Relaxed surfaces of Nd11As11Se10 (C2/m)

Miller indices refer to the conventional cell with roughly a = 96.1 Å, b = 4.0 Å, c = 4.1 Å, beta = 92.2°. A slab's termination, or an adsorbate's site, needn't be the most stable one. Unless it was free, the lattice is the bulk crystal's, which may come from another functional.

A (100) slab (11 As, 11 Nd and 10 Se atoms), relaxed in r2SCAN+rVV10 with the first 24 atoms held:
32
Lattice="4.002 0 0 0 4.0774 0 0 0 61.3299" pbc="T T F"
Nd 0 4.041 13.608
Se 2.001 2.014 14.445
Se 0 4.053 16.693
Nd 2.001 2.002 17.532
As 2.001 3.926 19.987
As 0 2.308 20.083
Nd 0 0.155 22.539
Se 2.001 2.181 23.377
Se 0 0.143 25.625
Nd 2.001 2.193 26.462
As 2.001 0.269 28.919
As 0 1.887 29.015
Nd 0 4.04 31.468
Se 2.001 2.013 32.31
Se 0 4.051 34.557
Nd 2.001 2 35.395
As 0 2.299 37.934
As 2.001 3.927 37.857
Nd 0 0.123 40.384
Se 2.001 2.15 41.129
As 0 0.118 44.063
Nd 2.001 2.157 44.063
Se 2.001 2.163 46.997
Nd 0 0.113 47.743
Se 0 0.122 7.676
Nd 2.001 2.165 8.61
As 2.001 0.267 11.057
As 0 1.885 11.153
As 0 2.013 50.191
As 2.001 0.381 50.265
Nd 2.001 2.285 52.714
Se 0 0.242 53.654
